Relaxed structures: I4/mcm Ta5Si3(211) on Fm-3m Cu(100)

1 cell of Ta5Si3(211) on 12 of Cu(100), with [1-1-1] along [011]; the film is strained by +1.6% and +0.3% in the plane and −0.6% along its normal. The learned potential PET-MAD placed the film on the substrate, for up to three pairs of terminations. DFT then relaxed up to 6 Å on each side of the interface, with the rest of the substrate held and the rest of the film rigid, and the same atoms of each slab alone.

The interface (84 Cu, 24 Si and 40 Ta atoms), relaxed in r2SCAN+rVV10:
148
Lattice="-7.5718 0 0 -2.5239 -10.0957 0 0 0 38.4" pbc="T T F"
Cu -7.572 -7.573 7.051
Cu -5.048 -7.573 7.051
Cu -2.524 -7.573 7.051
Cu -7.572 -5.049 7.051
Cu -5.048 -5.049 7.051
Cu -2.524 -5.049 7.051
Cu -7.572 -2.525 7.051
Cu -5.048 -2.525 7.051
Cu -2.524 -2.525 7.051
Cu -5.048 -0.001 7.051
Cu -2.524 -0.001 7.051
Cu 0 -0.001 7.051
Cu -8.834 -8.835 8.768
Cu -6.311 -8.835 8.768
Cu -3.787 -8.835 8.768
Cu -8.834 -6.311 8.768
Cu -6.311 -6.311 8.768
Cu -3.787 -6.311 8.768
Cu -6.311 -3.787 8.768
Cu -3.787 -3.787 8.768
Cu -1.263 -3.787 8.768
Cu -6.311 -1.263 8.768
Cu -3.787 -1.263 8.768
Cu -1.263 -1.263 8.768
Cu -7.571 -7.571 10.546
Cu -5.047 -7.571 10.546
Cu -2.523 -7.571 10.546
Cu -7.571 -5.047 10.546
Cu -5.047 -5.047 10.546
Cu -2.523 -5.047 10.546
Cu -7.571 -2.523 10.546
Cu -5.047 -2.523 10.546
Cu -2.523 -2.523 10.546
Cu -5.047 0.001 10.546
Cu -2.523 0.001 10.546
Cu 0.001 0.001 10.546
Cu -8.834 -8.834 12.3
Cu -6.31 -8.834 12.3
Cu -3.786 -8.834 12.3
Cu -8.834 -6.31 12.3
Cu -6.31 -6.31 12.3
Cu -3.786 -6.31 12.3
Cu -6.31 -3.786 12.3
Cu -3.786 -3.786 12.3
Cu -1.262 -3.786 12.3
Cu -6.31 -1.262 12.3
Cu -3.786 -1.262 12.3
Cu -1.262 -1.262 12.3
Cu -7.583 -10.093 14.033
Cu -5.038 -10.093 14.098
Cu -7.598 -7.573 14.066
Cu -5.042 -7.58 14.066
Cu -2.523 -7.571 14.066
Cu -7.58 -5.017 14.096
Cu -5.049 -5.039 14.091
Cu -2.514 -5.03 14.086
Cu -7.572 -2.526 14.1
Cu -5.044 -2.537 14.076
Cu -2.507 -2.525 14.108
Cu -0.009 0.001 14.07
Cu -6.372 -8.854 15.78
Cu -8.847 -6.327 15.835
Cu -6.315 -6.323 15.79
Cu -3.762 -6.301 15.844
Cu -6.272 -1.226 15.823
Cu -3.838 -1.248 15.84
Cu -8.885 -8.884 15.883
Cu -3.75 -8.794 15.878
Cu -6.302 -3.765 15.912
Cu -3.779 -3.795 15.869
Cu -1.229 -1.21 15.877
Cu -1.239 -3.748 15.988
Cu -5.073 -10.045 17.5
Cu -5.114 -7.523 17.5
Cu -7.644 -7.738 17.612
Cu -7.54 -5.235 17.554
Cu -2.614 -2.409 17.599
Cu -2.45 -7.452 17.721
Cu -4.953 -5.146 17.696
Cu -2.579 -5.065 17.734
Cu -4.971 -2.555 17.7
Cu -7.42 -2.145 17.677
Cu -5.24 -0.17 17.856
Cu -2.623 -9.879 18.063
Si -6.253 -8.974 19.137
Si -6.203 -3.875 19.114
Ta -1.142 -3.625 19.226
Ta -3.897 -7.964 19.718
Ta -6.666 -6.482 19.735
Ta -2.077 -1.002 19.856
Ta -8.705 -8.726 20.162
Ta -3.911 -3.257 20.303
Ta -6.906 -1.663 20.401
Ta -1.906 -5.71 20.617
Si -4.529 -0.69 20.658
Si -4.609 -5.953 21.159
Ta -6.789 -4.414 21.614
Si -3.24 -9.877 21.681
Ta -5.715 -8.75 21.712
Si -1.633 -3.265 21.723
Si -7.799 -7.134 22.156
Ta -2.819 -7.362 22.415
Si -5.347 -2.351 22.415
Ta -8.425 -9.898 22.848
Ta -2.972 -1.284 22.821
Ta -3.795 -4.396 23.048
Ta -7.763 -1.983 23.501
Ta -5.665 -6.61 23.698
Ta -8.635 -5.13 23.753
Ta -3.685 -9.086 24.12
Si -6.21 -4.046 24.13
Si -6.323 -9.4 24.393
Ta -8.452 -7.846 24.887
Si -3.276 -6.627 24.938
Si -2.432 -3.205 24.95
Ta -4.825 -1.98 24.996
Si -6.96 -0.43 25.496
Si -7.068 -5.771 25.772
Ta -2.02 -0.725 25.769
Ta -4.661 -4.712 26.147
Ta -7.627 -3.203 26.171
Ta -5.51 -7.846 26.375
Ta -1.917 -5.4 26.807
Ta -7.34 -10.053 27.013
Ta -2.764 -8.548 27.058
Si -7.938 -7.468 27.402
Ta -2.906 -2.437 27.443
Si -5.532 -2.763 27.758
Ta -7.639 -1.179 28.219
Si -4.973 -10.078 28.28
Si -4.16 -6.696 28.322
Ta -6.552 -5.372 28.322
Si -1.096 -3.807 28.77
Si -8.755 -9.238 29.024
Ta -3.738 -4.248 29.085
Ta -6.345 -8.086 29.376
Ta -1.724 -6.636 29.505
Ta -4.677 -1.196 29.709
Ta -3.53 -8.825 30.119
Ta -6.572 -3.388 30.367
Ta -1.923 -1.885 30.352
Ta -4.489 -6.013 30.834
Si -7.05 -0.779 30.888
Si -7.135 -6.017 31.014
Si -5.728 -9.802 31.318
Ta -8.089 -8.617 31.341
Ta -1.823 -4.548 31.26
Si -4.105 -3.28 31.46

The strained slab of I4/mcm Ta5Si3(211) alone (24 Si and 40 Ta atoms), relaxed in r2SCAN+rVV10:
64
Lattice="-7.5718 0 0 -2.5239 -10.0957 0 0 0 25.6" pbc="T T F"
Si -6.17 -3.854 6.547
Si -6.232 -8.963 6.579
Ta -1.151 -3.55 6.688
Ta -6.744 -6.472 7.242
Ta -3.929 -7.964 7.278
Ta -2.102 -0.991 7.462
Ta -8.68 -8.645 7.823
Ta -3.981 -3.23 7.872
Ta -6.964 -1.76 8.021
Si -4.586 -0.651 8.07
Ta -1.881 -5.631 8.186
Si -4.646 -5.92 8.639
Ta -6.812 -4.421 9.148
Si -3.233 -9.825 9.198
Ta -5.716 -8.689 9.246
Si -1.632 -3.202 9.181
Si -7.799 -7.069 9.723
Ta -2.849 -7.312 9.939
Si -5.364 -2.343 9.972
Ta -3.003 -1.237 10.32
Ta -8.429 -9.886 10.386
Ta -3.804 -4.373 10.573
Ta -7.783 -1.96 11.035
Ta -5.674 -6.581 11.251
Ta -8.655 -5.085 11.297
Ta -3.699 -9.053 11.65
Si -6.221 -4.018 11.662
Si -6.338 -9.368 11.93
Ta -8.468 -7.813 12.424
Si -3.292 -6.595 12.475
Si -2.447 -3.173 12.487
Ta -4.84 -1.948 12.533
Si -6.976 -0.398 13.033
Si -7.084 -5.739 13.309
Ta -2.036 -0.693 13.306
Ta -4.676 -4.679 13.684
Ta -7.643 -3.17 13.709
Ta -5.526 -7.814 13.913
Ta -1.932 -5.368 14.345
Ta -7.355 -10.021 14.55
Ta -2.779 -8.516 14.595
Si -7.953 -7.436 14.94
Ta -2.922 -2.405 14.98
Si -5.548 -2.731 15.295
Si -4.988 -10.046 15.817
Ta -7.655 -1.147 15.756
Si -4.175 -6.663 15.859
Ta -6.567 -5.339 15.859
Si -1.111 -3.775 16.308
Si -8.77 -9.206 16.561
Ta -3.754 -4.216 16.622
Ta -6.361 -8.053 16.913
Ta -1.74 -6.604 17.043
Ta -4.692 -1.164 17.246
Ta -3.545 -8.793 17.656
Ta -6.587 -3.356 17.905
Ta -1.939 -1.853 17.889
Ta -4.505 -5.981 18.371
Si -7.066 -0.746 18.425
Si -7.15 -5.984 18.551
Ta -1.838 -4.516 18.797
Si -5.743 -9.77 18.855
Ta -8.104 -8.584 18.879
Si -4.121 -3.248 18.998

The interface (84 Cu, 24 Si and 40 Ta atoms), relaxed in r2SCAN+rVV10:
148
Lattice="-7.5718 0 0 -2.5239 -10.0957 0 0 0 38.4" pbc="T T F"
Cu -7.572 -7.573 6.878
Cu -5.048 -7.573 6.878
Cu -2.524 -7.573 6.878
Cu -7.572 -5.049 6.878
Cu -5.048 -5.049 6.878
Cu -2.524 -5.049 6.878
Cu -7.572 -2.525 6.878
Cu -5.048 -2.525 6.878
Cu -2.524 -2.525 6.878
Cu -5.048 -0.001 6.878
Cu -2.524 -0.001 6.878
Cu 0 -0.001 6.878
Cu -8.834 -8.835 8.596
Cu -6.311 -8.835 8.596
Cu -3.787 -8.835 8.596
Cu -8.834 -6.311 8.596
Cu -6.311 -6.311 8.596
Cu -3.787 -6.311 8.596
Cu -6.311 -3.787 8.596
Cu -3.787 -3.787 8.596
Cu -1.263 -3.787 8.596
Cu -6.311 -1.263 8.596
Cu -3.787 -1.263 8.596
Cu -1.263 -1.263 8.596
Cu -7.571 -7.571 10.374
Cu -5.047 -7.571 10.374
Cu -2.523 -7.571 10.374
Cu -7.571 -5.047 10.374
Cu -5.047 -5.047 10.374
Cu -2.523 -5.047 10.374
Cu -7.571 -2.523 10.374
Cu -5.047 -2.523 10.374
Cu -2.523 -2.523 10.374
Cu -5.047 0.001 10.374
Cu -2.523 0.001 10.374
Cu 0.001 0.001 10.374
Cu -8.834 -8.834 12.127
Cu -6.31 -8.834 12.127
Cu -3.786 -8.834 12.127
Cu -8.834 -6.31 12.127
Cu -6.31 -6.31 12.127
Cu -3.786 -6.31 12.127
Cu -6.31 -3.786 12.127
Cu -3.786 -3.786 12.127
Cu -1.262 -3.786 12.127
Cu -6.31 -1.262 12.127
Cu -3.786 -1.262 12.127
Cu -1.262 -1.262 12.127
Cu -7.597 -7.633 13.87
Cu -5.07 -7.597 13.861
Cu -2.529 -7.6 13.896
Cu -7.583 -5.039 13.932
Cu -5.064 -5.019 13.922
Cu -2.498 -5.024 13.949
Cu -7.558 -2.456 13.884
Cu -5.023 -2.48 13.899
Cu -2.489 -2.481 13.928
Cu -7.571 -0.015 13.927
Cu -5.055 -0.018 13.916
Cu -2.538 -0.02 13.926
Cu -3.871 -8.842 15.643
Cu -8.802 -6.449 15.645
Cu -6.364 -6.428 15.579
Cu -3.809 -6.352 15.588
Cu -3.76 -3.659 15.633
Cu -6.357 -3.642 15.618
Cu -6.379 -8.881 15.725
Cu -1.157 -3.629 15.704
Cu -8.901 -8.943 15.752
Cu -6.205 -1.234 15.832
Cu -3.736 -1.215 15.813
Cu -1.155 -1.182 15.83
Cu -5.153 -5.005 17.025
Cu -2.412 -4.976 17.098
Cu -2.727 -7.665 17.352
Cu -7.484 -5.199 17.389
Cu -5.2 -7.436 17.527
Cu -4.901 -9.979 17.553
Cu -7.672 -7.881 17.596
Cu -2.493 -2.425 17.602
Cu -4.901 -2.635 17.666
Cu -7.407 -2.292 17.701
Cu -5.022 -0.245 17.858
Cu -9.978 -9.979 18.212
Si -9.054 -6.47 18.803
Ta -3.89 -5.399 19.035
Si -6.145 -9.002 19.247
Si -6.113 -3.923 19.17
Ta -1.153 -3.809 19.331
Ta -3.735 -8.067 19.803
Ta -6.619 -6.495 19.8
Ta -1.992 -1.023 19.926
Ta -8.562 -8.714 20.382
Ta -6.828 -1.731 20.54
Ta -3.872 -3.191 20.646
Si -4.443 -0.674 20.825
Ta -1.923 -5.605 21.12
Si -4.576 -6.156 21.457
Ta -6.689 -4.446 21.769
Si -1.493 -3.149 21.844
Si -3.183 -9.972 21.871
Ta -5.621 -8.765 21.889
Si -7.687 -7.145 22.363
Ta -2.71 -7.469 22.687
Si -5.309 -2.372 22.657
Ta -2.912 -1.305 23.032
Ta -8.352 -9.917 23.054
Ta -3.741 -4.424 23.293
Ta -7.695 -2.019 23.721
Ta -5.595 -6.675 23.941
Ta -8.538 -5.159 23.962
Ta -3.628 -9.148 24.339
Si -6.148 -4.099 24.338
Si -6.261 -9.446 24.62
Ta -8.391 -7.891 25.113
Si -3.215 -6.673 25.165
Si -2.37 -3.251 25.177
Ta -4.763 -2.026 25.223
Si -6.899 -0.476 25.723
Si -7.007 -5.817 25.999
Ta -1.959 -0.771 25.996
Ta -4.597 -4.754 26.355
Ta -7.562 -3.237 26.379
Ta -5.45 -7.896 26.604
Ta -1.846 -5.45 27.02
Ta -7.333 -10.076 27.273
Ta -2.668 -8.594 27.312
Si -7.859 -7.516 27.657
Ta -2.847 -2.481 27.655
Si -5.466 -2.797 27.962
Ta -7.544 -1.171 28.408
Si -4.099 -6.722 28.512
Ta -6.458 -5.402 28.502
Si -2.441 -0.04 28.524
Si -1.018 -3.86 28.956
Ta -3.674 -4.278 29.289
Si -8.662 -9.216 29.519
Ta -6.273 -8.08 29.652
Ta -1.69 -6.62 29.698
Ta -4.599 -1.234 29.875
Ta -3.542 -8.807 30.239
Ta -6.498 -3.377 30.53
Ta -1.857 -1.952 30.505
Ta -4.468 -6.057 31.018
Si -7.077 -5.965 31.118
Si -7.097 -0.83 31.054
Ta -1.76 -4.552 31.466
Si -4.03 -3.222 31.634

The strained slab of I4/mcm Ta5Si3(211) alone (24 Si and 40 Ta atoms), relaxed in r2SCAN+rVV10:
64
Lattice="-7.5718 0 0 -2.5239 -10.0957 0 0 0 26.88" pbc="T T F"
Si -9.159 -6.696 6.947
Ta -3.806 -5.322 7.108
Si -6.045 -9.022 7.537
Si -6.048 -3.944 7.452
Ta -1.068 -3.788 7.608
Ta -6.714 -6.5 8.027
Ta -3.72 -7.931 8.097
Ta -2.05 -1.066 8.371
Ta -8.536 -8.64 8.737
Ta -3.889 -3.265 8.897
Ta -6.884 -1.863 8.923
Si -4.504 -0.661 9.038
Ta -1.919 -5.592 9.295
Si -4.572 -6.036 9.618
Si -3.137 -9.872 10.082
Ta -6.722 -4.479 10.083
Si -1.52 -3.186 10.129
Ta -5.62 -8.727 10.198
Si -7.693 -7.084 10.64
Ta -2.738 -7.401 10.937
Si -5.306 -2.385 10.945
Ta -8.342 -9.907 11.336
Ta -2.923 -1.278 11.267
Ta -3.736 -4.444 11.567
Ta -7.698 -2.004 11.986
Ta -5.596 -6.652 12.219
Ta -8.561 -5.14 12.255
Ta -3.629 -9.126 12.611
Si -6.15 -4.077 12.61
Si -6.262 -9.424 12.892
Ta -8.392 -7.87 13.386
Si -3.216 -6.651 13.437
Si -2.371 -3.229 13.449
Ta -4.764 -2.004 13.495
Si -6.9 -0.454 13.995
Si -7.008 -5.795 14.271
Ta -1.96 -0.749 14.268
Ta -4.598 -4.732 14.627
Ta -7.563 -3.215 14.651
Ta -5.452 -7.874 14.876
Ta -1.848 -5.429 15.292
Ta -7.335 -10.055 15.545
Ta -2.669 -8.572 15.584
Si -7.861 -7.494 15.929
Ta -2.848 -2.46 15.928
Si -5.467 -2.776 16.234
Ta -7.545 -1.15 16.68
Si -4.101 -6.701 16.785
Ta -6.459 -5.38 16.773
Si -2.442 -0.019 16.796
Si -1.019 -3.838 17.228
Ta -3.675 -4.256 17.561
Si -8.664 -9.195 17.791
Ta -6.274 -8.059 17.924
Ta -1.691 -6.599 17.97
Ta -4.6 -1.212 18.147
Ta -3.544 -8.786 18.511
Ta -6.499 -3.356 18.802
Ta -1.858 -1.93 18.777
Ta -4.469 -6.035 19.29
Si -7.098 -0.808 19.326
Si -7.078 -5.943 19.39
Ta -1.761 -4.53 19.738
Si -4.032 -3.2 19.906

The interface (84 Cu, 24 Si and 40 Ta atoms), relaxed in r2SCAN+rVV10:
148
Lattice="-7.5718 0 0 -2.5239 -10.0957 0 0 0 38.4" pbc="T T F"
Cu -7.572 -7.573 6.941
Cu -5.048 -7.573 6.941
Cu -2.524 -7.573 6.941
Cu -7.572 -5.049 6.941
Cu -5.048 -5.049 6.941
Cu -2.524 -5.049 6.941
Cu -7.572 -2.525 6.941
Cu -5.048 -2.525 6.941
Cu -2.524 -2.525 6.941
Cu -5.048 -0.001 6.941
Cu -2.524 -0.001 6.941
Cu 0 -0.001 6.941
Cu -8.834 -8.835 8.659
Cu -6.311 -8.835 8.659
Cu -3.787 -8.835 8.659
Cu -8.834 -6.311 8.659
Cu -6.311 -6.311 8.659
Cu -3.787 -6.311 8.659
Cu -6.311 -3.787 8.659
Cu -3.787 -3.787 8.659
Cu -1.263 -3.787 8.659
Cu -6.311 -1.263 8.659
Cu -3.787 -1.263 8.659
Cu -1.263 -1.263 8.659
Cu -7.571 -7.571 10.437
Cu -5.047 -7.571 10.437
Cu -2.523 -7.571 10.437
Cu -7.571 -5.047 10.437
Cu -5.047 -5.047 10.437
Cu -2.523 -5.047 10.437
Cu -7.571 -2.523 10.437
Cu -5.047 -2.523 10.437
Cu -2.523 -2.523 10.437
Cu -5.047 0.001 10.437
Cu -2.523 0.001 10.437
Cu 0.001 0.001 10.437
Cu -8.834 -8.834 12.191
Cu -6.31 -8.834 12.191
Cu -3.786 -8.834 12.191
Cu -8.834 -6.31 12.191
Cu -6.31 -6.31 12.191
Cu -3.786 -6.31 12.191
Cu -6.31 -3.786 12.191
Cu -3.786 -3.786 12.191
Cu -1.262 -3.786 12.191
Cu -6.31 -1.262 12.191
Cu -3.786 -1.262 12.191
Cu -1.262 -1.262 12.191
Cu -5.064 -10.09 13.944
Cu -2.536 -10.064 13.94
Cu -7.573 -5.035 13.933
Cu -5.04 -0.021 13.947
Cu -7.522 -7.593 13.96
Cu -4.966 -7.59 13.974
Cu -2.431 -7.545 13.999
Cu -5.031 -5.052 14.004
Cu -2.506 -5.019 13.998
Cu -7.653 -2.528 14.008
Cu -5.122 -2.549 14.01
Cu -2.599 -2.523 13.99
Cu -8.657 -8.831 15.743
Cu -6.263 -6.416 15.662
Cu -6.451 -1.186 15.697
Cu -1.436 -1.159 15.747
Cu -6.197 -8.949 15.8
Cu -3.662 -8.829 15.761
Cu -3.615 -6.294 15.757
Cu -8.622 -6.145 15.827
Cu -6.497 -3.892 15.787
Cu -3.905 -1.273 15.781
Cu -3.858 -3.787 15.853
Cu -1.397 -3.734 15.853
Cu -5.051 -5.255 17.344
Cu -4.949 -7.638 17.411
Cu -2.2 -7.449 17.376
Cu -5.444 -2.482 17.387
Cu -7.982 -2.288 17.515
Cu -9.968 -9.986 17.554
Cu -7.322 -7.633 17.627
Cu -2.812 -2.451 17.64
Cu -4.777 -0.162 17.821
Cu -4.816 -10.048 17.884
Cu -2.309 -4.969 17.911
Cu -7.225 -4.517 18.234
Si -8.689 -8.973 19.197
Ta -4.43 -3.799 19.257
Ta -3.496 -7.786 19.435
Si -6.834 -2.459 19.412
Si -5.702 -6.241 19.541
Si -3.164 -1.383 19.727
Ta -8.367 -6.297 19.752
Ta -6.171 -8.902 20.107
Ta -0.724 -0.403 20.255
Ta -1.598 -3.496 20.351
Ta -5.478 -1 20.969
Ta -3.471 -5.665 21.189
Ta -6.403 -4.245 21.244
Ta -9.027 -8.092 21.553
Si -3.976 -3.085 21.605
Si -4.117 -8.595 21.89
Ta -6.207 -6.929 22.261
Si -8.6 -5.637 22.317
Si -7.793 -2.307 22.366
Ta -2.572 -1.063 22.407
Si -7.193 -9.561 22.897
Ta -9.814 -9.91 23.184
Si -4.823 -4.853 23.239
Ta -2.416 -3.785 23.561
Ta -5.418 -2.291 23.637
Ta -3.259 -6.918 23.799
Ta -7.236 -4.514 24.267
Ta -5.119 -9.129 24.46
Ta -8.084 -7.621 24.486
Si -5.677 -6.561 24.862
Ta -0.632 -1.515 24.862
Si -3.266 -1.813 25.143
Ta -5.395 -0.258 25.637
Si -2.743 -9.135 25.688
Si -1.898 -5.713 25.7
Ta -4.291 -4.489 25.746
Si -6.427 -2.939 26.247
Si -6.532 -8.278 26.497
Ta -1.484 -3.25 26.495
Ta -4.107 -7.213 26.868
Ta -7.09 -5.713 26.916
Ta -2.452 -0.251 27.118
Ta -8.942 -7.904 27.575
Ta -4.331 -2.43 27.77
Ta -7.241 -0.949 27.826
Si -7.402 -9.962 28.187
Ta -2.347 -4.975 28.216
Si -4.967 -5.269 28.465
Ta -7.043 -3.62 28.916
Si -1.94 -2.461 28.939
Si -3.586 -9.104 28.968
Ta -5.97 -7.857 28.997
Si -8.121 -6.367 29.556
Ta -3.269 -6.677 29.975
Si -5.627 -1.555 30.027
Ta -3.244 -0.449 30.124
Ta -8.814 -9.066 30.26
Ta -4.055 -3.657 30.325
Ta -0.513 -1.238 30.704
Ta -5.948 -5.864 30.949
Ta -1.242 -4.244 30.857
Ta -4.077 -8.702 31.444
Si -6.622 -8.425 31.573
Si -6.468 -3.317 31.568

The strained slab of I4/mcm Ta5Si3(211) alone (24 Si and 40 Ta atoms), relaxed in r2SCAN+rVV10:
64
Lattice="-7.5718 0 0 -2.5239 -10.0957 0 0 0 25.6" pbc="T T F"
Si -8.619 -9.007 6.586
Ta -4.678 -3.771 6.694
Si -6.995 -2.538 6.741
Ta -3.298 -7.761 6.774
Si -5.578 -6.344 7.078
Si -3.162 -1.465 7.146
Ta -8.202 -6.278 7.217
Ta -6.188 -8.964 7.693
Ta -0.704 -0.331 7.678
Ta -1.613 -3.455 7.965
Ta -5.515 -1.034 8.326
Ta -3.42 -5.68 8.537
Ta -6.399 -4.252 8.675
Ta -8.998 -8.054 8.96
Si -3.995 -3.083 8.995
Si -4.079 -8.513 9.268
Ta -6.207 -6.949 9.742
Si -8.591 -5.635 9.767
Si -7.744 -2.252 9.791
Ta -2.566 -1.066 9.814
Si -7.206 -9.58 10.307
Ta -9.832 -9.87 10.597
Si -4.802 -4.858 10.652
Ta -2.408 -3.773 10.977
Ta -5.387 -2.286 11.05
Ta -3.25 -6.909 11.235
Ta -7.218 -4.494 11.697
Ta -5.109 -9.116 11.884
Ta -8.074 -7.609 11.911
Si -5.666 -6.549 12.286
Ta -0.622 -1.502 12.286
Si -3.255 -1.8 12.568
Si -2.733 -9.122 13.112
Si -1.888 -5.701 13.124
Ta -5.385 -0.245 13.061
Ta -4.281 -4.476 13.17
Si -6.416 -2.926 13.671
Si -6.522 -8.265 13.921
Ta -1.473 -3.237 13.919
Ta -4.097 -7.2 14.292
Ta -7.079 -5.7 14.34
Ta -2.442 -0.238 14.542
Ta -8.931 -7.892 14.999
Ta -4.321 -2.418 15.195
Ta -7.231 -0.936 15.25
Si -7.391 -9.95 15.611
Ta -2.337 -4.962 15.64
Si -4.957 -5.257 15.889
Ta -7.033 -3.607 16.34
Si -3.575 -9.092 16.392
Ta -5.96 -7.844 16.421
Si -1.93 -2.449 16.363
Si -8.111 -6.354 16.98
Ta -3.258 -6.665 17.399
Si -5.617 -1.542 17.451
Ta -3.234 -0.436 17.548
Ta -8.803 -9.053 17.684
Ta -4.045 -3.644 17.749
Ta -0.502 -1.225 18.128
Ta -1.232 -4.231 18.281
Ta -5.938 -5.851 18.373
Ta -4.067 -8.689 18.868
Si -6.612 -8.412 18.997
Si -6.458 -3.304 18.992
